Relaxed structures from a DFT study of CoCp2 adsorbed on amorphous Al2O3 with 7.2 OH per nm²

They can include metastable forms and reference structures, such as a clean host or a free molecule. Learned potentials proposed many of the starting structures, and made any amorphous part.

A slab (Al36C10CoH24O61, net moment 1 μB), relaxed in r2SCAN+rVV10 with the first 52 atoms held:
132
Lattice="10.3634 0 0 -0.0736 10.699 0 0 0 33" pbc="T T F"
H 0.559 4.656 5
H 9.607 0.713 5.199
H 5.632 10.403 5.731
O 0.467 5.129 5.829
O 9.748 10.666 5.761
H 9.216 6.821 6.071
O 5.081 10.394 6.52
H 5.85 3.325 6.611
H 1.074 0.032 6.696
O 8.667 6.339 6.703
O 9.895 2.857 6.856
O 7.309 9.059 6.923
O 7.394 1.112 7.008
O 5.21 2.731 7.013
O 2.407 3.369 7.13
Al 9.449 4.684 7.081
Al 1.776 5.05 7.104
O 2.843 6.349 7.106
Al 8.641 10.293 7.097
O 1.708 0.529 7.281
Al 1.059 2.227 7.485
Al 5.694 1.061 7.626
O 7.882 4.029 7.639
O 9.609 8.793 7.656
Al 5.698 9.097 7.78
Al 8.473 2.212 7.85
Al 8.071 7.673 7.858
O 3.776 9.044 8.201
Al 3.864 3.176 8.336
O 0.419 4.942 8.326
O 9.387 0.712 8.424
Al 3.141 7.388 8.432
O 4.031 1.361 8.509
O 6.329 7.542 8.528
Al 2.936 10.63 8.5
O 5.972 10.427 8.972
Al 6.879 4.149 9.114
O 0.801 2.328 9.245
O 5.134 4.168 9.174
Al 10.305 8.272 9.16
O 1.593 7.613 9.329
O 9.011 7.104 9.36
O 7.605 2.534 9.503
O 2.728 4.054 9.619
Al 0.226 0.58 9.739
O 4.096 6.629 9.674
Al 0.954 4.024 9.782
O 1.936 10.629 9.955
O 7.274 5.504 10.122
Al 5.875 6.843 10.183
O 9.971 9.604 10.252
Al 4.009 4.947 10.604
Al 5.888 10.123 10.643
Al 8.895 5.933 10.704
O 10.052 4.539 10.954
Al 8.017 1.816 11.086
Al 1.981 7.267 11.083
O 9.745 1.331 11.207
O 6.367 8.446 11.193
O 4.385 10.525 11.501
O 6.892 0.554 11.572
O 2.474 5.651 11.565
O 5.232 5.97 11.623
O 4.522 3.563 11.746
O 0.253 7.407 11.655
Al 2.546 10.391 11.694
Al 10.087 9.113 11.898
O 2.717 8.532 12.072
O 7.647 3.133 12.174
O 2.3 1.421 12.322
O 8.602 5.908 12.517
O 0.863 10.221 12.542
Al 0.378 1.199 12.715
Al 3.495 2.584 12.799
Al 6.017 3.332 12.76
Al 9.65 4.334 12.811
Al 7.053 8.497 12.876
O 8.804 8.601 12.957
Al 5.327 0.224 13.05
Al 2.259 5.355 13.304
Al 5.117 6.14 13.326
O 0.302 2.903 13.355
O 5.074 1.912 13.469
O 0.537 5.494 13.532
Al 9.941 7.019 13.458
H 1.245 3.246 13.642
O 2.637 3.74 13.771
O 6.481 7.135 13.812
O 6.605 9.983 13.785
O 9.36 0.926 13.912
O 6.032 4.704 13.914
O 3.479 6.573 13.881
O 3.857 10.004 13.908
Al 2.821 8.342 13.95
Al 7.632 5.614 14.102
O 0.954 8.029 14.171
O 8.643 4.115 14.359
Al 8.022 10.649 14.662
Al 9.145 2.492 14.9
O 8.844 6.721 14.945
H 3.824 10.126 14.875
H 0.757 8.435 15.025
O 7.591 1.539 15.403
H 8.568 7.568 15.354
H 2.63 1.879 15.596
H 4.952 3.255 15.678
O 2.969 8.664 15.691
O 8.509 9.397 15.766
H 6.923 1.743 16.065
H 1.202 4.997 16.079
O 10.089 2.394 16.326
H 3.673 6.051 16.398
H 2.777 7.999 16.353
C 3.258 2.007 16.465
C 4.498 2.743 16.513
H 0.547 2.859 16.488
H 8.896 9.652 16.605
C 1.748 5.064 17.011
C 3.059 5.643 17.188
Co 3.131 3.659 17.746
C 2.97 1.557 17.766
C 5.014 2.667 17.834
H 2.091 1.011 18.069
H 5.907 3.149 18.202
C 1.302 4.609 18.265
H 0.373 4.097 18.463
C 4.023 2.02 18.626
C 3.39 5.593 18.562
H 4.307 5.937 19.012
C 2.348 4.869 19.213
H 4.076 1.856 19.692
H 2.321 4.612 20.261

A slab (Al36C10CoH24O61, net moment 1 μB), relaxed in r2SCAN+rVV10 with the first 52 atoms held:
132
Lattice="10.3634 0 0 -0.0736 10.699 0 0 0 33" pbc="T T F"
H 0.559 4.656 5
H 9.607 0.713 5.199
H 5.632 10.403 5.731
O 0.467 5.129 5.829
O 9.748 10.666 5.761
H 9.216 6.821 6.071
O 5.081 10.394 6.52
H 5.85 3.325 6.611
H 1.074 0.032 6.696
O 8.667 6.339 6.703
O 9.895 2.857 6.856
O 7.309 9.059 6.923
O 7.394 1.112 7.008
O 5.21 2.731 7.013
O 2.407 3.369 7.13
Al 9.449 4.684 7.081
Al 1.776 5.05 7.104
O 2.843 6.349 7.106
Al 8.641 10.293 7.097
O 1.708 0.529 7.281
Al 1.059 2.227 7.485
Al 5.694 1.061 7.626
O 7.882 4.029 7.639
O 9.609 8.793 7.656
Al 5.698 9.097 7.78
Al 8.473 2.212 7.85
Al 8.071 7.673 7.858
O 3.776 9.044 8.201
Al 3.864 3.176 8.336
O 0.419 4.942 8.326
O 9.387 0.712 8.424
Al 3.141 7.388 8.432
O 4.031 1.361 8.509
O 6.329 7.542 8.528
Al 2.936 10.63 8.5
O 5.972 10.427 8.972
Al 6.879 4.149 9.114
O 0.801 2.328 9.245
O 5.134 4.168 9.174
Al 10.305 8.272 9.16
O 1.593 7.613 9.329
O 9.011 7.104 9.36
O 7.605 2.534 9.503
O 2.728 4.054 9.619
Al 0.226 0.58 9.739
O 4.096 6.629 9.674
Al 0.954 4.024 9.782
O 1.936 10.629 9.955
O 7.274 5.504 10.122
Al 5.875 6.843 10.183
O 9.971 9.604 10.252
Al 4.009 4.947 10.604
Al 5.888 10.123 10.643
Al 8.895 5.933 10.704
O 10.053 4.54 10.955
Al 8.018 1.816 11.086
Al 1.981 7.268 11.083
O 9.745 1.331 11.208
O 6.368 8.446 11.194
O 4.386 10.525 11.5
O 6.892 0.555 11.572
O 2.474 5.652 11.565
O 5.232 5.97 11.623
O 4.522 3.563 11.746
O 0.254 7.407 11.655
Al 2.547 10.392 11.694
Al 10.088 9.113 11.898
O 2.717 8.533 12.071
O 7.647 3.134 12.174
O 2.301 1.423 12.322
O 8.602 5.909 12.517
O 0.864 10.222 12.542
Al 0.379 1.2 12.715
Al 3.496 2.585 12.8
Al 6.017 3.333 12.759
Al 9.652 4.335 12.811
Al 7.054 8.499 12.876
Al 5.329 0.226 13.049
O 8.805 8.602 12.957
Al 2.26 5.356 13.305
Al 5.118 6.142 13.326
O 0.304 2.904 13.354
O 5.075 1.913 13.469
O 0.538 5.495 13.533
Al 9.942 7.02 13.459
H 1.246 3.247 13.643
O 2.638 3.74 13.772
O 6.482 7.136 13.812
O 6.606 9.985 13.785
O 9.363 0.928 13.914
O 6.033 4.705 13.913
O 3.48 6.574 13.88
O 3.858 10.005 13.907
Al 2.822 8.344 13.95
Al 7.633 5.615 14.102
O 0.955 8.03 14.172
O 8.643 4.116 14.359
Al 8.024 10.65 14.663
Al 9.148 2.494 14.902
O 8.845 6.721 14.946
H 3.825 10.129 14.873
H 0.757 8.438 15.024
O 7.596 1.539 15.408
H 8.569 7.568 15.354
H 2.647 1.892 15.596
H 4.973 3.26 15.676
O 2.97 8.665 15.691
O 8.512 9.397 15.765
H 6.927 1.744 16.068
H 1.193 4.992 16.113
O 10.095 2.401 16.327
H 3.67 6.045 16.374
H 2.779 8.002 16.354
C 3.278 2.014 16.463
C 4.519 2.747 16.51
H 0.551 2.87 16.488
H 8.894 9.651 16.607
C 1.758 5.063 17.033
C 3.073 5.642 17.179
Co 3.159 3.662 17.748
C 2.992 1.562 17.763
C 5.04 2.664 17.829
H 2.112 1.017 18.066
H 5.936 3.142 18.197
C 1.341 4.612 18.299
H 0.418 4.098 18.518
C 3.432 5.602 18.547
C 4.048 2.018 18.622
H 4.359 5.949 18.976
C 2.407 4.88 19.223
H 4.104 1.852 19.687
H 2.401 4.626 20.273

A slab (Al36C10CoH24O61, net moment 1 μB), relaxed in r2SCAN+rVV10 with the first 52 atoms held:
132
Lattice="10.3634 0 0 -0.0736 10.699 0 0 0 33" pbc="T T F"
H 0.559 4.656 5
H 9.607 0.713 5.199
H 5.632 10.403 5.731
O 0.467 5.129 5.829
O 9.748 10.666 5.761
H 9.216 6.821 6.071
O 5.081 10.394 6.52
H 5.85 3.325 6.611
H 1.074 0.032 6.696
O 8.667 6.339 6.703
O 9.895 2.857 6.856
O 7.309 9.059 6.923
O 7.394 1.112 7.008
O 5.21 2.731 7.013
O 2.407 3.369 7.13
Al 9.449 4.684 7.081
Al 1.776 5.05 7.104
O 2.843 6.349 7.106
Al 8.641 10.293 7.097
O 1.708 0.529 7.281
Al 1.059 2.227 7.485
Al 5.694 1.061 7.626
O 7.882 4.029 7.639
O 9.609 8.793 7.656
Al 5.698 9.097 7.78
Al 8.473 2.212 7.85
Al 8.071 7.673 7.858
O 3.776 9.044 8.201
Al 3.864 3.176 8.336
O 0.419 4.942 8.326
O 9.387 0.712 8.424
Al 3.141 7.388 8.432
O 4.031 1.361 8.509
O 6.329 7.542 8.528
Al 2.936 10.63 8.5
O 5.972 10.427 8.972
Al 6.879 4.149 9.114
O 0.801 2.328 9.245
O 5.134 4.168 9.174
Al 10.305 8.272 9.16
O 1.593 7.613 9.329
O 9.011 7.104 9.36
O 7.605 2.534 9.503
O 2.728 4.054 9.619
Al 0.226 0.58 9.739
O 4.096 6.629 9.674
Al 0.954 4.024 9.782
O 1.936 10.629 9.955
O 7.274 5.504 10.122
Al 5.875 6.843 10.183
O 9.971 9.604 10.252
Al 4.009 4.947 10.604
Al 5.89 10.121 10.643
Al 8.892 5.935 10.7
O 10.052 4.547 10.95
Al 8.017 1.816 11.087
Al 1.987 7.268 11.084
O 9.744 1.326 11.211
O 6.373 8.447 11.192
O 4.389 10.526 11.504
O 6.896 0.55 11.572
O 2.474 5.649 11.566
O 5.233 5.973 11.621
O 0.263 7.417 11.659
Al 2.552 10.393 11.691
O 4.512 3.571 11.77
Al 10.092 9.119 11.897
O 2.732 8.53 12.071
O 7.64 3.127 12.178
O 2.312 1.421 12.336
O 8.607 5.923 12.511
O 0.875 10.222 12.532
Al 0.393 1.2 12.714
Al 3.497 2.586 12.834
Al 6.015 3.333 12.777
Al 9.661 4.354 12.803
Al 7.061 8.504 12.873
Al 5.338 0.226 13.05
O 8.812 8.611 12.961
O 0.301 2.915 13.32
Al 2.262 5.351 13.306
Al 5.125 6.14 13.324
O 5.081 1.908 13.48
O 0.542 5.506 13.533
Al 9.952 7.033 13.458
H 1.234 3.248 13.643
O 2.628 3.739 13.802
O 6.485 7.143 13.808
O 6.617 9.989 13.786
O 9.405 0.917 13.936
O 6.042 4.713 13.916
O 3.486 6.561 13.882
Al 2.843 8.333 13.946
O 3.879 9.975 13.919
Al 7.637 5.625 14.095
O 0.971 8.043 14.171
O 8.65 4.133 14.345
Al 8.033 10.659 14.664
Al 9.149 2.506 14.872
O 8.85 6.734 14.944
H 3.898 10.125 14.88
H 0.794 8.41 15.046
H 8.567 7.582 15.345
O 7.619 1.556 15.383
O 2.991 8.573 15.711
H 2.663 1.474 15.811
O 8.496 9.406 15.779
H 6.895 1.812 15.974
H 3.978 3.794 16.067
C 3.591 1.609 16.35
O 10.178 2.508 16.256
H 2.913 7.8 16.269
H 0.375 3.27 16.407
C 4.279 2.861 16.519
H 8.905 9.658 16.608
C 4.291 0.621 17.075
H 3.929 10.283 17.173
C 5.439 2.638 17.306
H 6.136 3.388 17.648
C 5.389 1.272 17.733
H 6.098 0.793 18.393
H 0.814 1.995 18.421
Co 3.646 2.163 18.352
H 1.982 4.409 18.618
C 1.664 2.228 19.047
C 2.308 3.515 19.129
C 2.403 1.335 19.838
H 2.221 0.278 19.952
C 3.398 3.426 20.033
H 4.075 4.221 20.304
C 3.513 2.059 20.401
H 4.276 1.639 21.04

A slab (Al36C10CoH24O61, net moment 1 μB), relaxed in r2SCAN+rVV10 with the first 52 atoms held:
132
Lattice="10.3634 0 0 -0.0736 10.699 0 0 0 33" pbc="T T F"
H 0.559 4.656 5
H 9.607 0.713 5.199
H 5.632 10.403 5.731
O 0.467 5.129 5.829
O 9.748 10.666 5.761
H 9.216 6.821 6.071
O 5.081 10.394 6.52
H 5.85 3.325 6.611
H 1.074 0.032 6.696
O 8.667 6.339 6.703
O 9.895 2.857 6.856
O 7.309 9.059 6.923
O 7.394 1.112 7.008
O 5.21 2.731 7.013
O 2.407 3.369 7.13
Al 9.449 4.684 7.081
Al 1.776 5.05 7.104
O 2.843 6.349 7.106
Al 8.641 10.293 7.097
O 1.708 0.529 7.281
Al 1.059 2.227 7.485
Al 5.694 1.061 7.626
O 7.882 4.029 7.639
O 9.609 8.793 7.656
Al 5.698 9.097 7.78
Al 8.473 2.212 7.85
Al 8.071 7.673 7.858
O 3.776 9.044 8.201
Al 3.864 3.176 8.336
O 0.419 4.942 8.326
O 9.387 0.712 8.424
Al 3.141 7.388 8.432
O 4.031 1.361 8.509
O 6.329 7.542 8.528
Al 2.936 10.63 8.5
O 5.972 10.427 8.972
Al 6.879 4.149 9.114
O 0.801 2.328 9.245
O 5.134 4.168 9.174
Al 10.305 8.272 9.16
O 1.593 7.613 9.329
O 9.011 7.104 9.36
O 7.605 2.534 9.503
O 2.728 4.054 9.619
Al 0.226 0.58 9.739
O 4.096 6.629 9.674
Al 0.954 4.024 9.782
O 1.936 10.629 9.955
O 7.274 5.504 10.122
Al 5.875 6.843 10.183
O 9.971 9.604 10.252
Al 4.009 4.947 10.604
Al 5.889 10.123 10.644
Al 8.892 5.932 10.701
O 10.055 4.546 10.954
Al 8.019 1.816 11.086
Al 1.985 7.27 11.086
O 9.747 1.33 11.207
O 6.373 8.446 11.191
O 4.388 10.526 11.508
O 6.894 0.554 11.573
O 2.474 5.651 11.566
O 5.233 5.971 11.622
O 0.262 7.424 11.667
Al 2.549 10.394 11.689
O 4.519 3.565 11.754
Al 10.089 9.125 11.9
O 2.73 8.534 12.073
O 7.64 3.129 12.172
O 2.311 1.423 12.322
O 8.611 5.925 12.513
O 0.874 10.227 12.534
Al 0.394 1.208 12.711
Al 3.496 2.59 12.814
Al 6.017 3.333 12.764
Al 9.67 4.352 12.813
Al 7.057 8.499 12.873
O 8.809 8.629 12.973
Al 5.335 0.231 13.051
O 0.308 2.914 13.338
Al 2.265 5.353 13.309
Al 5.124 6.137 13.327
O 5.073 1.915 13.483
O 0.546 5.51 13.535
Al 9.958 7.035 13.466
H 1.251 3.249 13.648
O 2.629 3.737 13.782
O 6.485 7.139 13.81
O 6.606 9.983 13.781
O 9.39 0.923 13.911
O 6.046 4.708 13.909
O 3.486 6.565 13.877
Al 2.841 8.333 13.946
O 3.872 9.997 13.928
Al 7.641 5.622 14.095
O 0.974 8.051 14.187
O 8.648 4.124 14.345
Al 8.051 10.633 14.635
Al 9.137 2.495 14.882
O 8.851 6.732 14.941
H 3.896 10.078 14.898
H 0.776 8.432 15.052
H 8.574 7.584 15.34
O 7.593 1.524 15.361
H 3.262 1.55 15.634
O 3.04 8.575 15.705
O 8.538 9.381 15.743
H 5.372 3.225 15.815
H 6.916 1.702 16.026
O 10.087 2.441 16.31
H 2.987 7.796 16.26
C 3.57 2.093 16.514
H 0.389 3.1 16.503
H 5.862 9.915 16.47
C 4.692 2.969 16.612
H 8.54 9.56 16.685
C 5.726 10.303 17.47
C 2.84 2.132 17.747
H 7.649 0.812 17.882
C 4.737 3.427 17.948
Co 4.807 1.36 17.994
H 1.937 1.579 17.956
H 3.741 9.422 17.997
C 6.701 0.408 18.209
C 4.594 10.002 18.311
H 5.491 4.072 18.375
C 3.576 2.927 18.642
C 6.078 0.683 19.466
C 4.793 10.627 19.556
H 3.338 3.109 19.679
H 6.49 1.31 20.242
H 4.106 10.631 20.387
